Relaxed crystal structures

Cl2O7 (C2/c), relaxed in r2SCAN+D4:
{"group": "C2/c", "cell": {"a": 13.78, "b": 4.551, "c": 8.703, "beta": 112.6}, "sites": [["Cl", "8f", 0.112, 0.0938, 0.2749], ["O", "4e", 0, 0.8945, 0.25], ["O", "8f", 0.0867, 0.2492, 0.1242], ["O", "8f", 0.1302, 0.2706, 0.4163], ["O", "8f", 0.1811, 0.1454, 0.7981]]}

H2BrClO5 (Cm), relaxed in r2SCAN+D4:
{"group": "Cm", "cell": {"a": 9.139, "b": 7.442, "c": 4.854, "beta": 127.87}, "sites": [["Cl", "2a", 0.139, 0, 0.926], ["Br", "2a", 0.7457, 0, 0.6286], ["O", "2a", -0.0237, 0, 0.0262], ["O", "2a", 0.6224, 0, 0.7585], ["O", "4b", 0.7291, 0.18, 0.4275], ["O", "2a", 0.343, 0, 0.843], ["H", "4b", 0.3118, 0.1048, 0.6952]]}

H2SCl2O4 (Cm), relaxed in r2SCAN+D4:
{"group": "Cm", "cell": {"a": 9.697, "b": 7.052, "c": 5.957, "beta": 140.22}, "sites": [["Cl", "2a", 0.1122, 0, 0.8946], ["S", "2a", 0.7215, 0, 0.7233], ["O", "2a", 0.957, 0, 0.038], ["Cl", "2a", 0.628, 0, 0.935], ["O", "4b", 0.6316, 0.1709, 0.5128], ["O", "2a", 0.2406, 0, 0.7863], ["H", "4b", 0.1899, 0.1221, 0.6474]]}

H2SeCl2O4 (Cm), relaxed in r2SCAN+D4:
{"group": "Cm", "cell": {"a": 9.719, "b": 7.38, "c": 6.037, "beta": 139.83}, "sites": [["Cl", "2a", 0.107, 0, 0.899], ["Se", "2a", 0.7135, 0, 0.6976], ["O", "2a", 0.9808, 0, 0.0479], ["Cl", "2a", 0.6318, 0, 0.9442], ["O", "4b", 0.6217, 0.1831, 0.4743], ["O", "2a", 0.2426, 0, 0.7794], ["H", "4b", 0.1877, 0.1117, 0.6378]]}

H2IClO5 (Cm), relaxed in r2SCAN+D4:
{"group": "Cm", "cell": {"a": 9.564, "b": 7.953, "c": 4.869, "beta": 133.88}, "sites": [["Cl", "2a", 0.139, 0, 0.926], ["I", "2a", 0.7177, 0, 0.5012], ["O", "2a", 0.9867, 0, -0.0037], ["O", "2a", 0.6106, 0, 0.6823], ["O", "4b", 0.7285, 0.1968, 0.3474], ["O", "2a", 0.3946, 0, 0.875], ["H", "4b", 0.3739, 0.0982, 0.7296]]}

H2Cl2O5 (Cmc21), relaxed in r2SCAN+D4:
{"group": "Cmc2_1", "cell": {"a": 7.282, "b": 9.06, "c": 7.458}, "sites": [["Cl", "4a", 0, 0.9487, 0.2645], ["Cl", "4a", 0, 0.6443, 0.1475], ["O", "4a", 0, 0.7424, 0.321], ["O", "4a", 0, 0.4989, 0.2172], ["O", "8b", 0.1615, 0.6803, 0.0478], ["O", "4a", 0, 0.1683, 0.2196], ["H", "8b", 0.1089, 0.1838, 0.1449]]}

H2SCl2O4 (Cm), relaxed in PBE+D3:
{"group": "Cm", "cell": {"a": 9.805, "b": 7.119, "c": 6.006, "beta": 139.02}, "sites": [["Cl", "2a", 0.109, 0, 0.898], ["S", "2a", 0.7268, 0, 0.7245], ["O", "2a", 0.9582, 0, 0.0328], ["Cl", "2a", 0.6396, 0, 0.9459], ["O", "4b", 0.6411, 0.1711, 0.5203], ["O", "2a", 0.2472, 0, 0.798], ["H", "4b", 0.1973, 0.1202, 0.6599]]}

H2SCl2O4 (Cm), relaxed in r2SCAN+rVV10:
{"group": "Cm", "cell": {"a": 9.646, "b": 7.038, "c": 5.922, "beta": 140.5}, "sites": [["Cl", "2a", 0.1122, 0, 0.8946], ["S", "2a", 0.7184, 0, 0.7194], ["O", "2a", 0.9565, 0, 0.0393], ["Cl", "2a", 0.6232, 0, 0.9302], ["O", "4b", 0.6276, 0.1712, 0.5061], ["O", "2a", 0.2407, 0, 0.7851], ["H", "4b", 0.1884, 0.1224, 0.6438]]}
